Relaxed structures from a DFT study of the reaction C2H2(g) → C2H2* (addition to dangling bonds; one C atom bonds to each site) at an atom of a step's edge and the lower terrace's nearest (bare Si and bare C) on otherwise H-covered 4H-SiC(000-1) with bilayer steps

They can include metastable forms and reference structures, such as a clean host or a free molecule. Learned potentials proposed many of the starting structures, and made any amorphous part.

A slab (C80H70Si80), relaxed in r2SCAN+rVV10 with the first 96 atoms held:
230
Lattice="12.2996 0 0 0 21.3035 0 0 0 20" pbc="T T F"
H 0 0 6
H 3.075 0 6
H 6.15 0 6
H 9.225 0 6
H 1.537 2.663 6
H 4.612 2.663 6
H 7.687 2.663 6
H 10.762 2.663 6
H 0 5.326 6
H 3.075 5.326 6
H 6.15 5.326 6
H 9.225 5.326 6
H 1.537 7.989 6
H 4.612 7.989 6
H 7.687 7.989 6
H 10.762 7.989 6
H 0 10.652 6
H 3.075 10.652 6
H 6.15 10.652 6
H 9.225 10.652 6
H 1.537 13.315 6
H 4.612 13.315 6
H 7.687 13.315 6
H 10.762 13.315 6
H 0 15.978 6
H 3.075 15.978 6
H 6.15 15.978 6
H 9.225 15.978 6
H 1.537 18.641 6
H 4.612 18.641 6
H 7.687 18.641 6
H 10.762 18.641 6
Si 0 0 7.49
Si 3.075 0 7.49
Si 6.15 0 7.49
Si 9.225 0 7.49
Si 1.537 2.663 7.49
Si 4.612 2.663 7.49
Si 7.687 2.663 7.49
Si 10.762 2.663 7.49
Si 0 5.326 7.49
Si 3.075 5.326 7.49
Si 6.15 5.326 7.49
Si 9.225 5.326 7.49
Si 1.537 7.989 7.49
Si 4.612 7.989 7.49
Si 7.687 7.989 7.49
Si 10.762 7.989 7.49
Si 0 10.652 7.49
Si 3.075 10.652 7.49
Si 6.15 10.652 7.49
Si 9.225 10.652 7.49
Si 1.537 13.315 7.49
Si 4.612 13.315 7.49
Si 7.687 13.315 7.49
Si 10.762 13.315 7.49
Si 0 15.978 7.49
Si 3.075 15.978 7.49
Si 6.15 15.978 7.49
Si 9.225 15.978 7.49
Si 1.537 18.641 7.49
Si 4.612 18.641 7.49
Si 7.687 18.641 7.49
Si 10.762 18.641 7.49
C 0 1.775 8.117
C 3.075 1.775 8.117
C 6.15 1.775 8.117
C 9.225 1.775 8.117
C 1.537 4.438 8.117
C 4.612 4.438 8.117
C 7.687 4.438 8.117
C 10.762 4.438 8.117
C 0 7.101 8.117
C 3.075 7.101 8.117
C 6.15 7.101 8.117
C 9.225 7.101 8.117
C 1.537 9.764 8.117
C 4.612 9.764 8.117
C 7.687 9.764 8.117
C 10.762 9.764 8.117
C 0 12.427 8.117
C 3.075 12.427 8.117
C 6.15 12.427 8.117
C 9.225 12.427 8.117
C 1.537 15.09 8.117
C 4.612 15.09 8.117
C 7.687 15.09 8.117
C 10.762 15.09 8.117
C 0 17.753 8.117
C 3.075 17.753 8.117
C 6.15 17.753 8.117
C 9.225 17.753 8.117
C 1.537 20.416 8.117
C 4.612 20.416 8.117
C 7.687 20.416 8.117
C 10.762 20.416 8.117
Si 0.002 1.782 10.002
Si 3.079 1.793 10.003
Si 6.146 1.792 10.002
Si 9.223 1.782 10.002
Si 1.546 4.443 10
Si 7.68 4.442 10
Si 10.764 4.439 9.998
Si 4.614 4.504 10.041
Si 0.01 7.093 9.997
Si 3.123 7.067 10.029
Si 6.103 7.058 10.019
Si 9.222 7.091 9.994
Si 1.536 9.751 9.996
Si 4.58 9.758 9.98
Si 7.707 9.762 9.978
Si 10.767 9.755 9.995
Si 3.065 12.422 9.995
Si 6.146 12.42 9.993
Si 9.229 12.422 9.995
Si 12.298 12.42 9.997
Si 1.534 15.089 10.007
Si 4.61 15.088 10.007
Si 7.686 15.088 10.007
Si 10.762 15.089 10.007
Si -0.001 17.749 10.014
Si 3.074 17.749 10.014
Si 6.149 17.749 10.014
Si 9.224 17.748 10.014
Si 1.539 20.428 9.986
Si 4.612 20.428 9.986
Si 7.686 20.427 9.986
Si 10.762 20.425 9.986
C 1.54 0.892 10.59
C 4.613 0.891 10.59
C 7.685 0.891 10.59
C 10.762 0.89 10.59
C 0.001 3.556 10.59
C 3.078 3.561 10.595
C 6.149 3.56 10.595
C 9.224 3.558 10.591
C 1.542 6.217 10.584
C 4.621 6.239 10.619
C 7.685 6.225 10.582
C 10.764 6.217 10.581
C 3.068 8.872 10.633
C 6.15 8.896 10.592
C 9.225 8.871 10.629
C 12.297 8.871 10.632
C 1.533 11.529 10.629
C 4.606 11.53 10.628
C 7.687 11.529 10.629
C 10.76 11.529 10.63
C 3.072 14.191 10.63
C 6.148 14.188 10.629
C 9.223 14.19 10.63
C 12.297 14.191 10.629
C 0 19.537 10.568
C 3.075 19.536 10.568
C 6.149 19.536 10.568
C 9.224 19.536 10.568
C 1.536 16.863 10.665
C 4.611 16.862 10.665
C 7.686 16.861 10.665
C 10.76 16.863 10.665
H 1.54 0.888 11.691
H 4.613 0.889 11.692
H 7.685 0.887 11.691
H 10.762 0.885 11.692
H 0.002 3.559 11.692
H 3.068 3.569 11.696
H 6.157 3.566 11.696
H 9.224 3.559 11.692
H 1.544 6.185 11.683
H 7.676 6.197 11.683
H 10.765 6.193 11.68
H 0 19.586 11.662
H 3.075 19.586 11.662
H 6.149 19.586 11.662
H 9.224 19.586 11.662
Si 6.117 9.055 12.379
Si 3.043 8.824 12.501
Si 9.238 8.835 12.498
Si 12.295 8.856 12.508
Si 1.525 11.502 12.516
Si 4.596 11.52 12.506
Si 7.682 11.513 12.505
Si 10.761 11.502 12.516
Si 3.07 14.165 12.515
Si 6.145 14.164 12.513
Si 9.218 14.161 12.515
Si 12.295 14.163 12.515
Si 1.535 16.832 12.564
Si 4.609 16.832 12.563
Si 7.684 16.831 12.564
Si 10.757 16.83 12.564
H 3.033 7.443 13.049
H 9.245 7.441 13.032
H 12.292 7.459 13.041
C 1.529 9.729 13.121
C 4.594 9.69 13.134
C 7.667 9.667 13.126
C 10.752 9.724 13.121
C 3.065 12.38 13.122
C 6.142 12.373 13.117
C 9.217 12.371 13.123
C 12.292 12.387 13.118
C 1.533 15.035 13.117
C 4.609 15.034 13.117
C 7.682 15.032 13.117
C 10.755 15.032 13.117
C 3.072 17.585 13.316
C 6.147 17.584 13.316
C 9.22 17.584 13.316
C 12.295 17.582 13.317
H 3.073 18.676 13.3
H 6.147 18.675 13.3
H 9.219 18.674 13.3
H 12.293 18.673 13.302
H 1.528 9.726 14.22
H 4.649 9.722 14.228
H 7.622 9.7 14.221
H 10.756 9.723 14.22
H 3.068 12.39 14.222
H 6.143 12.39 14.217
H 9.217 12.383 14.223
H 12.294 12.395 14.218
H 1.533 15.027 14.218
H 4.609 15.026 14.217
H 7.682 15.025 14.218
H 10.757 15.025 14.218
H 3.072 17.287 14.373
H 6.147 17.286 14.373
H 9.221 17.286 14.373
H 12.296 17.283 14.374

A slab (C80H70Si80), relaxed in r2SCAN+rVV10 with the first 96 atoms held:
230
Lattice="12.2996 0 0 0 21.3035 0 0 0 20" pbc="T T F"
H 0 0 6
H 3.075 0 6
H 6.15 0 6
H 9.225 0 6
H 1.537 2.663 6
H 4.612 2.663 6
H 7.687 2.663 6
H 10.762 2.663 6
H 0 5.326 6
H 3.075 5.326 6
H 6.15 5.326 6
H 9.225 5.326 6
H 1.537 7.989 6
H 4.612 7.989 6
H 7.687 7.989 6
H 10.762 7.989 6
H 0 10.652 6
H 3.075 10.652 6
H 6.15 10.652 6
H 9.225 10.652 6
H 1.537 13.315 6
H 4.612 13.315 6
H 7.687 13.315 6
H 10.762 13.315 6
H 0 15.978 6
H 3.075 15.978 6
H 6.15 15.978 6
H 9.225 15.978 6
H 1.537 18.641 6
H 4.612 18.641 6
H 7.687 18.641 6
H 10.762 18.641 6
Si 0 0 7.49
Si 3.075 0 7.49
Si 6.15 0 7.49
Si 9.225 0 7.49
Si 1.537 2.663 7.49
Si 4.612 2.663 7.49
Si 7.687 2.663 7.49
Si 10.762 2.663 7.49
Si 0 5.326 7.49
Si 3.075 5.326 7.49
Si 6.15 5.326 7.49
Si 9.225 5.326 7.49
Si 1.537 7.989 7.49
Si 4.612 7.989 7.49
Si 7.687 7.989 7.49
Si 10.762 7.989 7.49
Si 0 10.652 7.49
Si 3.075 10.652 7.49
Si 6.15 10.652 7.49
Si 9.225 10.652 7.49
Si 1.537 13.315 7.49
Si 4.612 13.315 7.49
Si 7.687 13.315 7.49
Si 10.762 13.315 7.49
Si 0 15.978 7.49
Si 3.075 15.978 7.49
Si 6.15 15.978 7.49
Si 9.225 15.978 7.49
Si 1.537 18.641 7.49
Si 4.612 18.641 7.49
Si 7.687 18.641 7.49
Si 10.762 18.641 7.49
C 0 1.775 8.117
C 3.075 1.775 8.117
C 6.15 1.775 8.117
C 9.225 1.775 8.117
C 1.537 4.438 8.117
C 4.612 4.438 8.117
C 7.687 4.438 8.117
C 10.762 4.438 8.117
C 0 7.101 8.117
C 3.075 7.101 8.117
C 6.15 7.101 8.117
C 9.225 7.101 8.117
C 1.537 9.764 8.117
C 4.612 9.764 8.117
C 7.687 9.764 8.117
C 10.762 9.764 8.117
C 0 12.427 8.117
C 3.075 12.427 8.117
C 6.15 12.427 8.117
C 9.225 12.427 8.117
C 1.537 15.09 8.117
C 4.612 15.09 8.117
C 7.687 15.09 8.117
C 10.762 15.09 8.117
C 0 17.753 8.117
C 3.075 17.753 8.117
C 6.15 17.753 8.117
C 9.225 17.753 8.117
C 1.537 20.416 8.117
C 4.612 20.416 8.117
C 7.687 20.416 8.117
C 10.762 20.416 8.117
Si 0 1.779 10.002
Si 3.075 1.78 10.003
Si 6.15 1.78 10.003
Si 9.224 1.78 10.002
Si 1.539 4.442 9.999
Si 4.614 4.442 10.017
Si 7.686 4.444 10
Si 10.762 4.441 9.998
Si 0 7.103 9.999
Si 3.069 7.109 10.014
Si 6.157 7.111 10.013
Si 9.227 7.103 9.998
Si 1.535 9.762 9.999
Si 4.606 9.764 9.993
Si 7.693 9.766 9.994
Si 10.762 9.76 9.999
Si -0.001 12.422 9.999
Si 3.072 12.422 9.999
Si 6.149 12.42 9.998
Si 9.225 12.422 9.999
Si 1.536 15.088 10.008
Si 4.612 15.087 10.008
Si 7.686 15.087 10.008
Si 10.761 15.088 10.008
Si -0.001 17.746 10.014
Si 3.075 17.746 10.014
Si 6.149 17.746 10.014
Si 9.224 17.746 10.014
Si 1.538 20.422 9.986
Si 4.612 20.422 9.986
Si 7.687 20.422 9.986
Si 10.762 20.422 9.986
C 4.617 6.23 10.473
C 1.538 0.889 10.59
C 4.613 0.889 10.59
C 7.687 0.888 10.59
C 10.762 0.889 10.59
C 0 3.555 10.591
C 3.073 3.555 10.597
C 6.153 3.554 10.597
C 9.225 3.556 10.591
C 1.534 6.216 10.587
C 7.692 6.22 10.586
C 10.763 6.216 10.582
C 3.071 8.88 10.633
C 6.152 8.891 10.61
C 9.224 8.874 10.631
C 12.298 8.873 10.632
C 1.535 11.533 10.631
C 4.61 11.532 10.631
C 7.688 11.532 10.632
C 10.761 11.532 10.631
C -0.001 14.193 10.629
C 3.074 14.193 10.629
C 6.149 14.191 10.629
C 9.224 14.193 10.629
C 0 19.536 10.568
C 3.075 19.536 10.568
C 6.15 19.536 10.568
C 9.224 19.536 10.568
C 1.537 16.865 10.664
C 4.612 16.864 10.664
C 7.686 16.864 10.664
C 10.761 16.865 10.664
H 1.537 0.884 11.692
H 4.613 0.884 11.692
H 7.687 0.883 11.692
H 10.762 0.884 11.692
H 0 3.559 11.692
H 3.066 3.555 11.698
H 6.159 3.555 11.698
H 9.225 3.559 11.692
H 1.529 6.197 11.686
H 7.688 6.207 11.687
H 10.763 6.199 11.681
H 0 19.583 11.662
H 3.075 19.583 11.662
H 6.15 19.583 11.662
H 9.225 19.583 11.662
Si 3.065 8.852 12.512
Si 6.132 8.873 12.476
Si 9.228 8.854 12.51
Si 12.296 8.864 12.512
Si 1.534 11.51 12.521
Si 4.608 11.509 12.518
Si 7.681 11.503 12.519
Si 10.76 11.511 12.521
Si 3.073 14.168 12.517
Si 6.148 14.165 12.517
Si 9.221 14.165 12.517
Si 12.298 14.168 12.517
Si 1.536 16.838 12.565
Si 4.611 16.836 12.565
Si 7.685 16.836 12.565
Si 10.76 16.836 12.565
H 3.064 7.447 13.021
H 9.243 7.452 13.03
H 12.295 7.462 13.036
C 1.533 9.731 13.122
C 4.601 9.719 13.125
C 7.68 9.705 13.123
C 10.758 9.731 13.121
C 3.072 12.391 13.118
C 6.146 12.385 13.118
C 9.219 12.386 13.119
C 12.297 12.393 13.118
C 1.536 15.044 13.115
C 4.611 15.042 13.116
C 7.684 15.042 13.116
C 10.759 15.042 13.116
C 3.074 17.594 13.314
C 6.148 17.593 13.315
C 9.223 17.593 13.315
C 12.297 17.593 13.315
H 3.075 18.684 13.302
H 6.149 18.684 13.302
H 9.221 18.683 13.302
H 12.296 18.684 13.302
H 1.532 9.732 14.221
H 4.614 9.724 14.223
H 7.673 9.711 14.222
H 10.759 9.733 14.22
H 3.072 12.4 14.219
H 6.146 12.397 14.219
H 9.222 12.396 14.22
H 12.297 12.402 14.218
H 1.536 15.034 14.216
H 4.611 15.032 14.216
H 7.685 15.031 14.217
H 10.76 15.032 14.217
H 3.074 17.293 14.371
H 6.148 17.293 14.371
H 9.223 17.293 14.371
H 12.298 17.293 14.371

A slab (C82H72Si80), relaxed in r2SCAN+rVV10 with the first 96 atoms held:
234
Lattice="12.2996 0 0 0 21.3035 0 0 0 20" pbc="T T F"
H 0 0 6
H 3.075 0 6
H 6.15 0 6
H 9.225 0 6
H 1.537 2.663 6
H 4.612 2.663 6
H 7.687 2.663 6
H 10.762 2.663 6
H 0 5.326 6
H 3.075 5.326 6
H 6.15 5.326 6
H 9.225 5.326 6
H 1.537 7.989 6
H 4.612 7.989 6
H 7.687 7.989 6
H 10.762 7.989 6
H 0 10.652 6
H 3.075 10.652 6
H 6.15 10.652 6
H 9.225 10.652 6
H 1.537 13.315 6
H 4.612 13.315 6
H 7.687 13.315 6
H 10.762 13.315 6
H 0 15.978 6
H 3.075 15.978 6
H 6.15 15.978 6
H 9.225 15.978 6
H 1.537 18.641 6
H 4.612 18.641 6
H 7.687 18.641 6
H 10.762 18.641 6
Si 0 0 7.49
Si 3.075 0 7.49
Si 6.15 0 7.49
Si 9.225 0 7.49
Si 1.537 2.663 7.49
Si 4.612 2.663 7.49
Si 7.687 2.663 7.49
Si 10.762 2.663 7.49
Si 0 5.326 7.49
Si 3.075 5.326 7.49
Si 6.15 5.326 7.49
Si 9.225 5.326 7.49
Si 1.537 7.989 7.49
Si 4.612 7.989 7.49
Si 7.687 7.989 7.49
Si 10.762 7.989 7.49
Si 0 10.652 7.49
Si 3.075 10.652 7.49
Si 6.15 10.652 7.49
Si 9.225 10.652 7.49
Si 1.537 13.315 7.49
Si 4.612 13.315 7.49
Si 7.687 13.315 7.49
Si 10.762 13.315 7.49
Si 0 15.978 7.49
Si 3.075 15.978 7.49
Si 6.15 15.978 7.49
Si 9.225 15.978 7.49
Si 1.537 18.641 7.49
Si 4.612 18.641 7.49
Si 7.687 18.641 7.49
Si 10.762 18.641 7.49
C 0 1.775 8.117
C 3.075 1.775 8.117
C 6.15 1.775 8.117
C 9.225 1.775 8.117
C 1.537 4.438 8.117
C 4.612 4.438 8.117
C 7.687 4.438 8.117
C 10.762 4.438 8.117
C 0 7.101 8.117
C 3.075 7.101 8.117
C 6.15 7.101 8.117
C 9.225 7.101 8.117
C 1.537 9.764 8.117
C 4.612 9.764 8.117
C 7.687 9.764 8.117
C 10.762 9.764 8.117
C 0 12.427 8.117
C 3.075 12.427 8.117
C 6.15 12.427 8.117
C 9.225 12.427 8.117
C 1.537 15.09 8.117
C 4.612 15.09 8.117
C 7.687 15.09 8.117
C 10.762 15.09 8.117
C 0 17.753 8.117
C 3.075 17.753 8.117
C 6.15 17.753 8.117
C 9.225 17.753 8.117
C 1.537 20.416 8.117
C 4.612 20.416 8.117
C 7.687 20.416 8.117
C 10.762 20.416 8.117
Si 0.001 1.779 10.002
Si 3.079 1.782 10.002
Si 6.152 1.78 10.002
Si 9.226 1.779 10.002
Si 1.54 4.442 9.998
Si 4.623 4.447 10.005
Si 7.694 4.444 9.996
Si 10.765 4.441 9.998
Si 0.006 7.104 10.001
Si 3.09 7.104 10.024
Si 6.173 7.117 9.978
Si 9.234 7.103 9.994
Si 1.531 9.76 10.001
Si 4.603 9.764 9.996
Si 7.682 9.762 9.995
Si 10.756 9.759 10
Si 3.067 12.423 9.998
Si 6.142 12.418 10
Si 9.216 12.418 10.001
Si 12.292 12.421 9.998
Si 1.532 15.088 10.008
Si 4.607 15.086 10.009
Si 7.681 15.085 10.009
Si 10.755 15.086 10.009
Si 3.072 17.746 10.015
Si 6.147 17.745 10.015
Si 9.221 17.745 10.015
Si 12.296 17.746 10.015
Si 1.538 20.423 9.986
Si 4.612 20.422 9.986
Si 7.687 20.421 9.986
Si 10.762 20.422 9.986
C 1.54 0.891 10.591
C 4.614 0.89 10.591
C 7.689 0.889 10.59
C 10.764 0.889 10.591
C 0.004 3.555 10.591
C 3.081 3.561 10.594
C 6.157 3.555 10.591
C 9.228 3.555 10.591
C 1.547 6.214 10.587
C 7.704 6.219 10.564
C 10.77 6.215 10.581
C 3.069 8.874 10.642
C 6.141 8.882 10.599
C 9.218 8.871 10.628
C 12.293 8.873 10.633
C 1.529 11.534 10.628
C 4.601 11.533 10.63
C 7.678 11.526 10.633
C 10.754 11.53 10.631
C 3.068 14.195 10.628
C 6.143 14.19 10.63
C 9.217 14.189 10.63
C 12.292 14.194 10.628
C 0 19.537 10.568
C 3.075 19.537 10.568
C 6.149 19.536 10.568
C 9.224 19.536 10.568
C 4.666 6.232 10.671
C 1.533 16.866 10.664
C 4.608 16.864 10.664
C 7.683 16.863 10.665
C 10.757 16.864 10.664
H 1.539 0.885 11.692
H 4.614 0.884 11.692
H 7.688 0.883 11.692
H 10.763 0.883 11.692
H 0.002 3.559 11.692
H 3.069 3.551 11.695
H 6.162 3.557 11.692
H 9.226 3.56 11.692
H 1.535 6.195 11.686
H 7.703 6.208 11.661
H 10.766 6.201 11.68
H 0 19.584 11.662
H 3.075 19.584 11.662
H 6.15 19.583 11.662
H 9.224 19.583 11.662
C 4.895 6.19 12.162
Si 6.072 8.793 12.467
Si 9.199 8.84 12.509
Si 3.017 8.883 12.53
Si 12.276 8.876 12.515
Si 1.51 11.533 12.518
Si 4.586 11.508 12.521
Si 7.652 11.47 12.525
Si 10.739 11.508 12.521
Si 3.061 14.173 12.516
Si 6.137 14.159 12.519
Si 9.203 14.154 12.519
Si 12.281 14.174 12.516
Si 1.526 16.841 12.565
Si 4.604 16.836 12.565
Si 7.676 16.832 12.566
Si 10.747 16.834 12.565
H 4.444 5.335 12.677
C 5.633 7.029 12.929
H 9.238 7.433 13.018
H 12.297 7.475 13.044
H 2.878 7.507 13.075
C 4.574 9.73 13.115
C 7.624 9.653 13.113
C 10.727 9.727 13.12
C 1.491 9.773 13.121
C 3.053 12.402 13.115
C 6.128 12.378 13.119
C 9.19 12.368 13.119
C 12.27 12.404 13.115
C 1.521 15.048 13.114
C 4.601 15.043 13.115
C 7.671 15.038 13.117
C 10.739 15.04 13.115
C 3.065 17.595 13.313
C 6.14 17.594 13.314
C 9.211 17.594 13.314
C 12.285 17.593 13.314
H 3.068 18.686 13.299
H 6.142 18.684 13.298
H 9.206 18.684 13.298
H 12.277 18.684 13.3
H 5.676 6.765 13.987
H 4.609 9.73 14.214
H 7.624 9.664 14.213
H 10.734 9.73 14.219
H 1.498 9.769 14.22
H 3.054 12.408 14.216
H 6.127 12.388 14.219
H 9.201 12.381 14.22
H 12.279 12.41 14.216
H 1.523 15.037 14.215
H 4.601 15.032 14.216
H 7.673 15.028 14.218
H 10.746 15.03 14.216
H 3.065 17.297 14.371
H 6.141 17.297 14.372
H 9.214 17.296 14.372
H 12.288 17.294 14.371
